Relaxed point defects in CaGa2O4 (Pnma)

Each is one defect in a periodic cell, named by the atoms that it adds and removes. Nearby atoms may have rearranged, and its site needn't be the most stable one. Unless it was free, the lattice is the bulk crystal's, which may come from another functional.

One O vacancy (Ca16Ga32O63, charge +2), relaxed in HSE06:
111
Lattice="-9.1143 -5.9678 0 9.1143 -5.9678 0 0 -5.9678 10.5643" pbc="T T T"
O 1.061 -9.695 0.221
O -8.053 -6.716 0.222
O 1.064 -6.72 0.197
O 1.063 -3.724 0.197
O 3.822 -9.693 0.762
O -5.293 -6.72 0.762
O 3.811 -6.712 0.776
O 3.811 -3.732 0.776
Ga -0.766 -9.684 1.066
Ga -0.745 -6.716 1.106
Ga 8.349 -6.727 1.067
Ga -0.745 -3.728 1.106
Ga -3.972 -8.208 1.182
Ga 5.142 -8.204 1.182
Ga -3.955 -5.222 1.186
Ga 5.153 -5.222 1.186
Ca 2.259 -11.19 1.538
Ca -6.906 -8.206 1.62
Ca 2.209 -8.206 1.62
Ca 2.215 -5.222 1.621
O -2.691 -9.691 1.701
O -2.688 -6.713 1.698
O 6.423 -6.72 1.701
O -2.688 -3.732 1.698
O -0.293 -11.189 2.237
O -0.257 -8.228 2.312
O -0.232 -5.222 2.281
O -0.257 -2.216 2.312
O -4.794 -8.201 3.005
O 4.32 -8.21 3.005
O -4.81 -5.222 3.006
O 4.337 -5.222 3.006
O 1.854 -12.67 3.556
O 1.854 -9.71 3.556
Ca -2.351 -8.193 3.637
Ca 6.764 -8.219 3.637
O 1.863 -6.714 3.582
O 1.864 -3.73 3.582
Ca -2.349 -11.19 3.664
Ca -2.353 -5.222 3.658
Ga 0.599 -11.19 3.874
Ga -8.49 -8.224 4.117
Ga 0.624 -8.188 4.117
Ga 0.594 -5.222 4.085
Ga -5.294 -9.698 4.17
Ga 3.789 -9.704 4.173
Ga -5.325 -6.709 4.173
Ga 3.82 -6.714 4.17
O -0.752 -6.733 4.527
O -0.752 -3.711 4.526
O -0.586 -12.543 4.649
O -0.586 -9.837 4.65
O -3.44 -9.685 5.058
O 5.582 -9.725 5.062
O -3.532 -6.687 5.062
O 5.674 -6.726 5.058
O -5.604 -11.19 5.504
O 3.309 -11.19 5.531
O -5.637 -8.221 5.509
O 3.477 -8.192 5.509
O 0.748 -5.223 6.025
O 0.747 -14.177 6.052
O 0.746 -8.204 6.052
Ga -3.806 -11.19 6.381
Ga 5.286 -11.19 6.396
Ga -3.838 -8.202 6.382
Ga 5.277 -8.21 6.382
Ga -0.712 -12.82 6.517
Ga 8.532 -9.738 6.458
Ga -0.713 -9.561 6.518
Ga -0.582 -6.675 6.459
Ca -6.765 -9.72 6.911
Ca 2.349 -6.693 6.911
O -1.895 -14.216 6.992
Ca 2.414 -12.751 6.977
O -1.795 -11.191 6.969
Ca 2.413 -9.63 6.977
O -1.896 -8.165 6.992
O -1.865 -5.223 6.973
O -4.301 -12.678 7.567
O 4.775 -12.677 7.568
O -4.301 -9.702 7.567
O 4.775 -9.702 7.568
O 0.295 -12.631 8.165
O 0.294 -9.749 8.166
O 0.242 -15.661 8.264
O 0.241 -6.719 8.264
O 2.697 -14.178 8.866
O -6.421 -11.191 8.872
O 2.694 -11.19 8.867
Ca 6.89 -9.702 8.927
O 2.697 -8.202 8.866
Ca -2.224 -6.71 8.928
Ca -2.247 -12.676 8.979
Ca -2.247 -9.704 8.98
Ga -5.152 -12.682 9.389
Ga 3.974 -12.675 9.415
Ga -5.153 -9.697 9.389
Ga 3.974 -9.704 9.415
Ga 0.758 -14.181 9.45
Ga -8.38 -11.19 9.452
Ga 0.752 -11.19 9.456
Ga 0.758 -8.2 9.45
O -3.82 -14.18 9.804
O -3.821 -11.19 9.809
O 5.297 -11.189 9.809
O -3.82 -8.199 9.804
O -1.062 -14.159 10.308
O -1.061 -11.19 10.316
O 8.034 -11.19 10.31
O -1.062 -8.221 10.309

One O vacancy (Ca16Ga32O63, charge +1, atomic moments summing to 0.5 μB), relaxed in HSE06:
111
Lattice="-9.1143 -5.9678 0 9.1143 -5.9678 0 0 -5.9678 10.5643" pbc="T T T"
O 1.069 -9.696 0.228
O -8.045 -6.715 0.228
O 1.069 -6.715 0.207
O 1.069 -3.728 0.207
O 3.815 -9.696 0.762
O -5.299 -6.716 0.762
O 3.814 -6.712 0.764
O 3.814 -3.732 0.764
Ga -0.747 -9.697 1.095
Ga -0.747 -6.715 1.1
Ga 8.367 -6.715 1.096
Ga -0.747 -3.729 1.1
Ga -3.968 -8.207 1.179
Ga 5.146 -8.205 1.179
Ga -3.969 -5.222 1.181
Ga 5.152 -5.222 1.179
Ca 2.222 -11.19 1.609
Ca -6.9 -8.207 1.622
Ca 2.214 -8.204 1.622
Ca 2.215 -5.222 1.624
O -2.689 -9.696 1.697
O -2.693 -6.713 1.695
O 6.425 -6.716 1.697
O -2.693 -3.731 1.695
O -0.245 -11.19 2.287
O -0.247 -8.213 2.296
O -0.237 -5.222 2.278
O -0.247 -2.231 2.296
O -4.792 -8.206 2.999
O 4.322 -8.205 2.999
O -4.805 -5.222 3.002
O 4.327 -5.222 2.998
O 1.864 -12.69 3.575
Ca -2.347 -11.19 3.649
O 1.864 -9.69 3.575
Ca -2.347 -8.201 3.643
Ca 6.767 -8.21 3.643
O 1.864 -6.711 3.58
Ca -2.35 -5.222 3.65
O 1.864 -3.733 3.58
Ga 0.6 -11.19 4.055
Ga -8.504 -8.219 4.106
Ga 0.609 -8.194 4.106
Ga 0.591 -5.222 4.092
Ga -5.3 -9.699 4.173
Ga 3.801 -9.697 4.175
Ga -5.313 -6.715 4.175
Ga 3.815 -6.713 4.174
O -0.746 -6.721 4.522
O -0.746 -3.723 4.522
O -0.696 -12.632 4.576
O -0.696 -9.748 4.576
O -3.469 -9.693 5.054
O 5.608 -9.709 5.054
O -3.506 -6.703 5.054
O 5.646 -6.719 5.054
O -5.62 -11.19 5.508
O 3.413 -11.19 5.526
O -5.634 -8.214 5.513
O 3.48 -8.198 5.513
O 0.744 -14.175 6.044
O 0.744 -8.206 6.044
O 0.746 -5.223 6.034
Ga -3.814 -11.19 6.378
Ga 5.292 -11.19 6.387
Ga -3.827 -8.204 6.383
Ga 5.287 -8.208 6.383
Ga -0.667 -12.767 6.484
Ga 8.528 -9.724 6.458
Ga -0.668 -9.613 6.484
Ga -0.587 -6.69 6.458
Ca 2.372 -12.715 6.935
Ca -6.767 -9.711 6.913
Ca 2.372 -9.666 6.935
Ca 2.347 -6.703 6.913
O -1.877 -14.194 6.987
O -1.823 -11.19 6.967
O -1.878 -8.187 6.987
O -1.864 -5.223 6.977
O -4.307 -12.679 7.569
O 4.786 -12.681 7.567
O -4.307 -9.702 7.569
O 4.786 -9.699 7.567
O 0.273 -12.653 8.208
O 0.273 -9.727 8.208
O 0.241 -15.664 8.271
O 0.241 -6.716 8.271
O 2.695 -14.176 8.86
O -6.42 -11.19 8.866
O 2.695 -11.19 8.858
Ca 6.9 -9.7 8.934
O 2.694 -8.205 8.86
Ca -2.215 -6.712 8.935
Ca -2.233 -12.678 8.958
Ca -2.233 -9.702 8.958
Ga -5.152 -12.681 9.389
Ga 3.971 -12.678 9.395
Ga -5.152 -9.698 9.389
Ga 3.971 -9.701 9.395
Ga 0.753 -14.177 9.454
Ga -8.369 -11.19 9.462
Ga 0.752 -11.19 9.455
Ga 0.752 -8.203 9.454
O -3.817 -14.176 9.803
O -3.819 -11.19 9.806
O 5.301 -11.19 9.803
O -3.817 -8.204 9.803
O -1.064 -14.165 10.317
O -1.064 -11.19 10.317
O 8.043 -11.19 10.331
O -1.064 -8.215 10.317

One O vacancy (Ca16Ga32O63), loosely relaxed in HSE06:
111
Lattice="-9.1143 -5.9678 0 9.1143 -5.9678 0 0 -5.9678 10.5643" pbc="T T T"
O 1.073 -9.697 0.233
O -8.041 -6.714 0.233
O 1.074 -6.711 0.207
O 1.074 -3.733 0.207
O 3.806 -9.7 0.764
O -5.309 -6.712 0.764
O 3.813 -6.713 0.756
O 3.813 -3.732 0.756
Ga -0.734 -9.714 1.124
Ga -0.751 -6.714 1.088
Ga 8.381 -6.698 1.124
Ga -0.751 -3.729 1.088
Ga -3.968 -8.205 1.173
Ga 5.146 -8.208 1.173
Ga -3.992 -5.223 1.18
Ga 5.154 -5.222 1.178
Ca -6.9 -8.207 1.625
Ca 2.214 -8.205 1.625
Ca 2.213 -5.222 1.627
Ca 2.161 -11.19 1.703
O -2.693 -9.695 1.688
O -2.7 -6.71 1.687
O 6.422 -6.717 1.688
O -2.7 -3.734 1.688
O -0.234 -11.189 2.322
O -0.242 -8.197 2.276
O -0.243 -5.222 2.268
O -0.241 -2.246 2.277
O -4.789 -8.212 2.993
O 4.326 -8.2 2.993
O -4.807 -5.222 3.006
O 4.32 -5.222 2.99
O 1.881 -12.719 3.586
Ca -2.296 -11.19 3.642
O 1.881 -9.661 3.586
Ca -2.358 -8.197 3.636
Ca 6.756 -8.214 3.637
O 1.862 -6.706 3.576
Ca -2.35 -5.222 3.64
O 1.862 -3.738 3.576
Ga -8.523 -8.208 4.093
Ga 0.591 -8.205 4.093
Ga 0.587 -5.222 4.094
Ga -5.302 -9.702 4.172
Ga 3.8 -9.689 4.176
Ga -5.314 -6.724 4.177
Ga 3.812 -6.71 4.172
Ga 0.663 -11.19 4.374
O -0.77 -12.721 4.528
O -0.77 -9.659 4.528
O -0.748 -6.707 4.515
O -0.747 -3.737 4.515
O -3.485 -9.699 5.048
O 5.629 -6.713 5.048
O 5.616 -9.704 5.05
O -3.498 -6.708 5.05
O -5.631 -11.19 5.509
O 3.45 -11.19 5.53
O -5.628 -8.214 5.519
O 3.486 -8.199 5.518
O 0.747 -14.185 6.039
O 0.747 -8.195 6.038
O 0.743 -5.222 6.04
Ga -0.624 -12.718 6.445
Ga -3.816 -11.19 6.372
Ga 5.299 -11.19 6.385
Ga -0.625 -9.664 6.445
Ga -3.814 -8.209 6.381
Ga 5.3 -8.203 6.381
Ga 8.526 -9.709 6.454
Ga -0.588 -6.705 6.454
Ca 2.355 -12.704 6.913
Ca -6.769 -9.708 6.913
Ca 2.355 -9.677 6.913
Ca 2.345 -6.706 6.913
O -1.865 -14.181 6.985
O -1.852 -11.19 6.967
O -1.865 -8.2 6.984
O -1.864 -5.223 6.979
O -4.313 -12.679 7.568
O 4.796 -12.684 7.566
O -4.313 -9.701 7.568
O 4.796 -9.696 7.566
O 0.272 -12.659 8.22
O 0.272 -9.721 8.22
O 0.243 -15.666 8.276
O 0.243 -6.714 8.276
O 2.7 -11.19 8.848
O 2.694 -14.175 8.858
Ca -2.223 -12.68 8.93
O -6.421 -11.19 8.86
Ca -2.223 -9.7 8.931
Ca 6.909 -9.699 8.939
O 2.694 -8.205 8.858
Ca -2.205 -6.714 8.939
Ga -5.153 -12.679 9.39
Ga 3.971 -12.68 9.384
Ga 0.755 -11.19 9.45
Ga -5.153 -9.701 9.39
Ga 3.971 -9.699 9.384
Ga 0.748 -14.176 9.455
Ga -8.36 -11.19 9.472
Ga 0.748 -8.204 9.455
O -3.816 -14.172 9.799
O -3.82 -11.19 9.803
O 5.304 -11.19 9.8
O -3.816 -8.208 9.799
O -1.064 -14.165 10.315
O -1.067 -11.189 10.307
O 8.047 -11.19 10.334
O -1.064 -8.214 10.315

Ga in place of one Ca atom (Ca15Ga33O64, charge +1), loosely relaxed in r2SCAN:
112
Lattice="-9.1143 -5.9678 0 9.1143 -5.9678 0 0 -5.9678 10.5643" pbc="T T T"
O 1.093 -6.742 0.239
O -8.024 -6.598 0.25
O 1.091 -3.701 0.238
O 1.09 -9.814 0.252
Ga -6.713 -5.221 0.524
O 3.715 -9.816 0.73
O -5.4 -6.595 0.73
O 3.803 -6.743 0.775
O 3.802 -3.701 0.775
Ga -0.759 -9.715 1.139
Ga -0.725 -6.723 1.109
Ga 8.355 -6.695 1.136
Ga -0.727 -3.72 1.108
Ga -3.941 -8.253 1.213
Ga 5.175 -8.157 1.213
Ga -3.931 -5.222 1.214
Ga 5.133 -5.221 1.198
Ca 2.208 -5.221 1.648
O -2.697 -9.706 1.706
Ca 2.197 -8.305 1.704
Ca -6.918 -8.106 1.703
O -2.701 -6.733 1.671
O 6.418 -6.705 1.706
O -2.701 -3.71 1.671
O -0.327 -11.19 2.302
O -0.23 -8.214 2.284
O -0.24 -5.221 2.285
O -0.231 -2.228 2.283
O -4.794 -8.188 2.976
O 4.321 -8.222 2.975
O -4.693 -5.221 3.019
O 4.31 -5.222 2.996
O 1.871 -12.71 3.649
O 1.871 -9.667 3.65
O 1.866 -6.712 3.593
O 1.866 -3.73 3.592
Ca -2.322 -11.189 3.667
Ca -2.335 -8.202 3.663
Ca 6.78 -8.209 3.663
Ca -2.341 -5.222 3.665
Ga 0.673 -11.189 4.008
Ga -8.52 -8.196 4.125
Ga 0.594 -8.213 4.126
Ga 0.597 -5.22 4.111
Ga -5.308 -9.694 4.182
Ga 3.803 -9.722 4.154
Ga -5.31 -6.688 4.154
Ga 3.806 -6.718 4.181
O -0.74 -12.696 4.51
O -0.74 -9.683 4.51
O -0.739 -6.71 4.514
O -0.74 -3.733 4.514
O -3.484 -9.697 5.045
O 5.63 -6.715 5.044
O 5.639 -9.695 5.068
O -3.476 -6.716 5.069
O -5.63 -11.19 5.524
O 3.496 -11.189 5.516
O -5.622 -8.209 5.51
O 3.492 -8.202 5.51
O 0.746 -11.189 6.017
O 0.739 -14.184 6.067
O 0.74 -8.194 6.068
O 0.734 -5.221 6.069
Ga -0.577 -12.667 6.435
Ga -3.794 -11.191 6.36
Ga 5.297 -11.189 6.389
Ga -0.577 -9.713 6.435
Ga 8.5 -9.687 6.446
Ga -3.808 -8.198 6.369
Ga 5.306 -8.214 6.368
Ga -0.613 -6.725 6.445
Ca 2.346 -12.678 6.891
Ca -6.771 -9.691 6.901
Ca 2.346 -9.701 6.891
Ca 2.344 -6.72 6.902
O -1.869 -14.169 6.986
O -1.861 -11.19 6.979
O -1.868 -8.21 6.986
O -1.865 -5.222 7.005
O -4.311 -12.677 7.558
O 4.786 -12.69 7.593
O -4.31 -9.703 7.558
O 4.786 -9.689 7.593
O 0.229 -15.635 8.272
O 0.245 -12.673 8.275
O 0.244 -9.709 8.274
O 0.229 -6.745 8.271
O 2.697 -14.192 8.87
Ca -2.159 -12.679 8.925
O 2.68 -11.191 8.873
Ca -2.159 -9.702 8.924
Ca 6.851 -9.682 8.924
O 2.696 -8.188 8.87
Ca -2.263 -6.729 8.923
O -6.431 -11.191 9.027
Ga -5.058 -12.719 9.33
Ga -8.606 -11.19 9.333
Ga -5.057 -9.662 9.33
Ga 3.933 -12.674 9.4
Ga 3.931 -9.706 9.399
Ga 0.766 -8.237 9.449
Ga 0.769 -14.144 9.451
Ga 0.76 -11.19 9.469
O -3.815 -14.141 9.847
O -3.783 -11.19 9.806
O 5.267 -11.19 9.819
O -3.815 -8.24 9.846
O -1.027 -14.218 10.336
O -1.049 -11.19 10.34
O 7.974 -11.19 10.317
O -1.029 -8.163 10.334

Ga in place of one Ca atom (Ca15Ga33O64, charge -1), relaxed in r2SCAN:
112
Lattice="-9.1143 -5.9678 0 9.1143 -5.9678 0 0 -5.9678 10.5643" pbc="T T T"
O 1.05 -9.684 0.176
O -8.064 -6.726 0.177
O 1.079 -6.724 0.23
O 1.079 -3.719 0.23
O 3.859 -9.68 0.726
O -5.255 -6.731 0.726
O 3.802 -6.724 0.754
O 3.802 -3.72 0.754
Ga -0.75 -9.704 1.095
Ga -0.741 -6.719 1.095
Ga 8.365 -6.706 1.097
Ga -0.74 -3.723 1.096
Ga -3.961 -8.213 1.158
Ga 5.154 -8.2 1.157
Ga -3.986 -5.222 1.183
Ga 5.132 -5.223 1.169
Ga 2.226 -11.188 1.497
Ca 2.212 -5.222 1.629
O -2.71 -9.692 1.682
Ca 2.208 -8.306 1.662
Ca -6.906 -8.104 1.662
O -2.678 -6.72 1.688
O 6.405 -6.72 1.682
O -2.677 -3.723 1.688
O -0.364 -11.189 2.309
O -0.231 -8.214 2.282
O -0.231 -5.222 2.28
O -0.231 -2.229 2.283
O -4.796 -8.201 2.99
O 4.318 -8.211 2.989
O -4.673 -5.222 3.037
O 4.315 -5.222 2.989
Ca -2.335 -11.189 3.645
Ca -2.346 -8.207 3.633
Ca 6.769 -8.204 3.633
O 1.866 -6.708 3.582
Ca -2.337 -5.222 3.637
O 1.866 -3.735 3.582
O 1.86 -12.747 3.746
O 1.86 -9.631 3.746
Ga 0.648 -11.189 4.033
Ga -8.532 -8.213 4.126
Ga 0.582 -8.196 4.126
Ga 0.598 -5.221 4.096
Ga -5.308 -9.695 4.176
Ga 3.813 -9.707 4.169
Ga -5.3 -6.705 4.17
Ga 3.806 -6.718 4.175
O -0.755 -12.695 4.516
O -0.755 -9.684 4.517
O -0.742 -6.713 4.513
O -0.742 -3.731 4.513
O -3.482 -9.702 5.04
O 5.633 -6.71 5.039
O 5.643 -9.687 5.054
O -3.471 -6.725 5.054
O -5.628 -11.19 5.51
O 3.503 -11.189 5.515
O -5.614 -8.218 5.523
O 3.5 -8.193 5.523
O 0.736 -11.189 6.028
O 0.746 -5.222 6.038
O 0.734 -14.191 6.07
O 0.734 -8.188 6.07
Ga -0.585 -12.675 6.444
Ga -3.804 -11.19 6.37
Ga 5.311 -11.19 6.373
Ga -0.585 -9.706 6.444
Ga -3.802 -8.206 6.376
Ga 5.311 -8.205 6.376
Ga 8.522 -9.699 6.459
Ga -0.592 -6.714 6.459
Ca 2.341 -12.681 6.882
Ca -6.769 -9.7 6.913
Ca 2.341 -9.698 6.882
Ca 2.345 -6.712 6.913
O -1.866 -14.171 6.982
O -1.865 -11.19 6.976
O -1.865 -8.209 6.982
O -1.865 -5.222 6.975
O -4.308 -12.678 7.559
O 4.798 -12.678 7.561
O -4.307 -9.702 7.558
O 4.798 -9.701 7.561
O 0.228 -15.671 8.263
O 0.241 -12.676 8.271
O 0.241 -9.703 8.272
O 0.228 -6.708 8.263
O 2.696 -14.172 8.839
O -6.416 -11.19 8.84
O 2.69 -11.19 8.849
O 2.696 -8.208 8.839
Ca -2.205 -12.681 8.92
Ca -2.205 -9.698 8.921
Ca 6.901 -9.698 8.922
Ca -2.213 -6.713 8.922
Ga 0.745 -14.167 9.447
Ga -5.135 -12.681 9.362
Ga 3.963 -12.683 9.373
Ga -5.135 -9.699 9.361
Ga 3.964 -9.697 9.374
Ga 0.746 -8.212 9.448
Ga -8.367 -11.19 9.453
Ga 0.756 -11.19 9.466
O -3.805 -14.186 9.771
O -3.8 -11.19 9.786
O 5.296 -11.19 9.792
O -3.805 -8.194 9.771
O -1.083 -14.17 10.324
O -1.063 -11.189 10.325
O 8.032 -11.19 10.321
O -1.082 -8.209 10.325

Ga in place of one Ca atom (Ca15Ga33O64, atomic moments summing to 0.8 μB), relaxed in r2SCAN:
112
Lattice="-9.1143 -5.9678 0 9.1143 -5.9678 0 0 -5.9678 10.5643" pbc="T T T"
O 1.102 -9.777 0.236
O 1.084 -6.734 0.239
O -8.012 -6.631 0.238
O 1.084 -3.708 0.238
O 3.751 -9.784 0.733
O -5.363 -6.626 0.732
O 3.799 -6.735 0.772
O 3.799 -3.708 0.771
Ga -0.75 -9.715 1.118
Ga -0.735 -6.721 1.104
Ga 8.364 -6.694 1.118
Ga -0.736 -3.72 1.104
Ga -3.961 -8.227 1.193
Ga 5.153 -8.184 1.194
Ga -6.814 -5.22 1.166
Ga -3.949 -5.221 1.195
Ga 5.136 -5.221 1.193
Ca 2.207 -5.221 1.644
O -2.704 -9.697 1.697
Ca 2.194 -8.284 1.694
Ca -6.92 -8.127 1.694
O -2.697 -6.725 1.679
O 6.41 -6.713 1.697
O -2.697 -3.716 1.679
O -0.333 -11.188 2.309
O -0.236 -8.213 2.286
O -0.243 -5.22 2.286
O -0.237 -2.228 2.287
O -4.797 -8.191 2.982
O 4.316 -8.22 2.982
O -4.706 -5.222 3.023
O 4.311 -5.221 2.995
Ca -2.343 -8.205 3.65
Ca 6.771 -8.205 3.65
O 1.863 -6.708 3.593
O 1.864 -3.733 3.593
O 1.863 -12.733 3.698
Ca -2.329 -11.189 3.662
O 1.863 -9.643 3.699
Ca -2.344 -5.221 3.656
Ga 0.67 -11.188 4.018
Ga -8.531 -8.204 4.133
Ga 0.582 -8.203 4.134
Ga 0.593 -5.219 4.109
Ga -5.308 -9.695 4.184
Ga 3.801 -9.716 4.168
Ga -5.312 -6.697 4.169
Ga 3.806 -6.718 4.184
O -0.748 -12.697 4.519
O -0.748 -9.681 4.519
O -0.743 -6.709 4.522
O -0.744 -3.732 4.522
O -3.483 -9.696 5.044
O 5.631 -6.714 5.044
O 5.638 -9.693 5.063
O -3.476 -6.717 5.064
O -5.629 -11.189 5.516
O 3.496 -11.189 5.522
O -5.62 -8.213 5.517
O 3.494 -8.198 5.518
O 0.742 -11.189 6.025
O 0.734 -14.186 6.075
O 0.735 -8.191 6.075
O 0.735 -5.221 6.059
Ga -0.582 -12.669 6.446
Ga -3.802 -11.189 6.371
Ga 5.303 -11.188 6.388
Ga -0.582 -9.711 6.446
Ga -3.806 -8.2 6.377
Ga 5.308 -8.21 6.376
Ga 8.514 -9.693 6.468
Ga -0.599 -6.718 6.467
Ca 2.344 -12.681 6.898
Ca -6.768 -9.698 6.907
Ca 2.343 -9.697 6.898
Ca 2.347 -6.712 6.908
O -1.868 -14.173 6.992
O -1.865 -11.19 6.981
O -1.868 -8.206 6.992
O -1.867 -5.222 6.998
O -4.304 -12.681 7.563
O 4.793 -12.685 7.586
O -4.304 -9.698 7.563
O 4.793 -9.694 7.586
O 0.235 -15.653 8.285
O 0.242 -12.673 8.278
O 0.242 -9.707 8.277
O 0.235 -6.726 8.284
O -6.423 -11.19 8.848
O 2.691 -14.183 8.863
Ca -2.191 -12.681 8.925
O 2.687 -11.191 8.871
Ca -2.192 -9.698 8.925
Ca 6.886 -9.695 8.934
O 2.691 -8.198 8.862
Ca -2.228 -6.717 8.934
Ga -5.125 -12.675 9.349
Ga -5.125 -9.707 9.349
Ga 0.762 -14.157 9.45
Ga 3.95 -12.684 9.393
Ga -8.42 -11.19 9.404
Ga 3.951 -9.695 9.393
Ga 0.761 -8.224 9.449
Ga 0.756 -11.191 9.469
O -3.825 -14.148 9.825
O -3.793 -11.19 9.798
O 5.284 -11.19 9.816
O -3.825 -8.232 9.825
O -1.043 -14.2 10.334
O -1.059 -11.19 10.337
O 8.024 -11.189 10.323
O -1.043 -8.179 10.334

Ga in place of one Ca atom (Ca15Ga33O64, charge +1), loosely relaxed in HSE06:
112
Lattice="-9.1143 -5.9678 0 9.1143 -5.9678 0 0 -5.9678 10.5643" pbc="T T T"
O 1.087 -9.815 0.249
O 1.086 -6.742 0.235
O -8.028 -6.596 0.249
O 1.087 -3.702 0.235
Ga -6.711 -5.222 0.5
O 3.712 -9.819 0.727
O -5.402 -6.593 0.727
O 3.805 -6.744 0.772
O 3.804 -3.701 0.772
Ga -0.757 -9.714 1.143
Ga -0.724 -6.723 1.114
Ga 8.357 -6.697 1.144
Ga -0.724 -3.72 1.114
Ga -3.934 -8.26 1.213
Ga 5.18 -8.152 1.213
Ga -3.932 -5.221 1.214
Ga 5.134 -5.222 1.195
Ca 2.21 -5.222 1.646
O -2.697 -9.708 1.704
Ca 2.199 -8.302 1.705
Ca -6.916 -8.11 1.704
O -2.705 -6.735 1.67
O 6.417 -6.704 1.704
O -2.704 -3.708 1.67
O -0.325 -11.188 2.304
O -0.228 -8.214 2.285
O -0.241 -5.222 2.286
O -0.229 -2.229 2.285
O -4.794 -8.185 2.974
O 4.32 -8.226 2.974
O -4.692 -5.222 3.023
O 4.312 -5.221 2.996
O 1.864 -6.711 3.596
O 1.863 -3.732 3.596
O 1.87 -12.71 3.651
Ca -2.314 -11.189 3.672
O 1.871 -9.668 3.651
Ca -2.333 -8.204 3.669
Ca 6.781 -8.207 3.67
Ca -2.342 -5.221 3.67
Ga 0.676 -11.189 4.013
Ga -8.516 -8.197 4.13
Ga 0.598 -8.213 4.129
Ga 0.599 -5.221 4.114
Ga -5.309 -9.693 4.178
Ga 3.805 -9.723 4.155
Ga -5.309 -6.689 4.155
Ga 3.806 -6.718 4.178
O -0.74 -12.7 4.513
O -0.739 -9.678 4.513
O -0.739 -6.709 4.517
O -0.739 -3.734 4.517
O -3.488 -9.697 5.043
O 5.626 -6.713 5.044
O 5.637 -9.694 5.072
O -3.476 -6.716 5.072
O -5.628 -11.19 5.525
O 3.501 -11.19 5.516
O -5.619 -8.212 5.509
O 3.496 -8.2 5.509
O 0.743 -11.19 6.017
O 0.736 -14.185 6.066
O 0.737 -8.194 6.065
O 0.73 -5.222 6.069
Ga -0.579 -12.666 6.432
Ga -3.794 -11.189 6.361
Ga 5.296 -11.19 6.393
Ga -0.579 -9.714 6.432
Ga 8.499 -9.685 6.444
Ga -3.81 -8.198 6.369
Ga 5.305 -8.213 6.37
Ga -0.615 -6.727 6.444
Ca 2.342 -12.677 6.878
Ca -6.777 -9.685 6.89
Ca 2.342 -9.704 6.877
Ca 2.338 -6.726 6.89
O -1.869 -14.17 6.986
O -1.861 -11.19 6.977
O -1.869 -8.211 6.986
O -1.862 -5.222 7.006
O -4.313 -12.676 7.559
O 4.786 -12.692 7.595
O -4.313 -9.703 7.559
O 4.786 -9.688 7.595
O 0.229 -15.638 8.273
O 0.244 -12.673 8.275
O 0.244 -9.706 8.274
O 0.229 -6.743 8.272
O 2.698 -14.189 8.87
Ca -2.156 -12.677 8.929
O 2.68 -11.19 8.873
Ca -2.157 -9.702 8.928
Ca 6.846 -9.68 8.928
O 2.699 -8.192 8.869
Ca -2.268 -6.732 8.927
O -6.424 -11.189 9.017
Ga -5.055 -12.72 9.332
Ga -8.612 -11.19 9.33
Ga -5.054 -9.659 9.333
Ga 0.765 -14.142 9.444
Ga 3.931 -12.67 9.404
Ga 3.931 -9.71 9.404
Ga 0.765 -8.238 9.444
Ga 0.758 -11.19 9.462
O -3.784 -11.189 9.808
O 5.27 -11.19 9.822
O -3.816 -14.138 9.851
O -3.815 -8.24 9.851
O -1.023 -14.217 10.336
O -1.042 -11.19 10.341
O 7.978 -11.191 10.318
O -1.023 -8.163 10.336
